Relaxed point defects in MgSi23 (Pm-3n)

Each is one defect in a periodic cell, named by the atoms that it adds and removes. Nearby atoms may have rearranged, and its site needn't be the most stable one. Unless it was free, the lattice is the bulk crystal's, which may come from another functional.

One interstitial Cd atom (CdMg4Si92), relaxed in r2SCAN with the lattice free:
97
Lattice="10.1897 10.1897 0 0 10.1897 10.1998 10.1897 -10.1897 0" pbc="T T T"
Si 15.278 -2.533 0.007
Si 13.319 -1.178 0
Si 17.236 -1.178 0
Si 13.319 1.207 0
Si 17.236 1.207 0
Si 15.278 2.562 0.007
Si 10.18 -7.036 1.191
Si 10.186 -3.124 1.191
Si 10.186 3.153 1.191
Si 10.18 7.066 1.191
Si 12.051 -1.855 1.871
Si 8.32 -1.85 1.858
Si 1.856 1.879 1.858
Si 8.32 1.879 1.858
Si 12.051 1.884 1.871
Si 18.504 1.884 1.871
Si 8.315 8.335 1.871
Si 12.045 8.34 1.858
Si 5.088 3.913 1.96
Si 15.278 3.92 1.965
Si 5.088 6.299 1.965
Si 15.278 6.306 1.96
Si 10.183 -5.08 2.549
Si 10.183 5.109 2.549
Si 8.994 0.015 3.133
Si 11.379 0.015 3.138
Si 8.987 10.204 3.138
Si 11.372 10.204 3.133
Si 6.957 -3.212 3.227
Si 13.413 -3.218 3.24
Si 3.218 3.241 3.227
Si 6.957 3.241 3.227
Si 13.413 3.247 3.24
Si 17.142 3.247 3.24
Si 6.952 6.972 3.24
Si 13.408 6.978 3.227
Si 1.949 5.106 3.907
Si 8.227 5.106 3.907
Si 12.139 5.113 3.907
Si 18.416 5.113 3.907
Si 7.635 0.015 5.091
Si 12.729 0.015 5.101
Si 3.895 1.973 5.098
Si 6.28 1.973 5.098
Si 14.085 1.971 5.104
Si 16.47 1.971 5.104
Mg 5.088 5.077 5.101
Mg 15.278 5.142 5.101
Si 3.895 8.248 5.104
Si 6.281 8.248 5.104
Si 14.085 8.246 5.098
Si 16.47 8.246 5.098
Si 7.637 10.204 5.101
Si 12.73 10.204 5.091
Si 1.949 5.108 6.294
Si 8.227 5.108 6.294
Si 12.139 5.111 6.294
Si 18.417 5.111 6.294
Si 6.953 3.243 6.966
Si 13.413 3.247 6.967
Si 3.223 6.972 6.967
Si 6.953 6.972 6.967
Si 13.413 6.976 6.966
Si 17.143 6.976 6.966
Si 6.953 13.437 6.967
Si 13.413 13.433 6.966
Si 8.981 0.015 7.055
Si 11.37 0.015 7.057
Si 8.996 10.204 7.057
Si 11.384 10.204 7.055
Si 10.183 5.109 7.649
Cd 15.278 10.204 7.649
Si 10.183 15.299 7.649
Si 5.088 3.908 8.243
Si 15.278 3.922 8.24
Si 5.088 6.297 8.24
Si 15.278 6.311 8.243
Si 8.316 1.88 8.332
Si 12.045 1.88 8.331
Si 1.855 8.339 8.331
Si 8.32 8.339 8.331
Si 12.049 8.339 8.332
Si 18.506 8.339 8.332
Si 8.32 12.069 8.331
Si 12.049 12.069 8.332
Si 10.181 3.154 9.004
Si 10.184 7.065 9.004
Si 10.184 13.343 9.004
Si 10.181 17.255 9.004
Si 5.088 7.655 10.197
Si 3.131 9.011 10.194
Si 7.044 9.011 10.194
Mg 10.215 10.204 10.197
Mg 20.34 10.204 10.197
Si 3.131 11.397 10.194
Si 7.044 11.397 10.194
Si 5.088 12.753 10.197
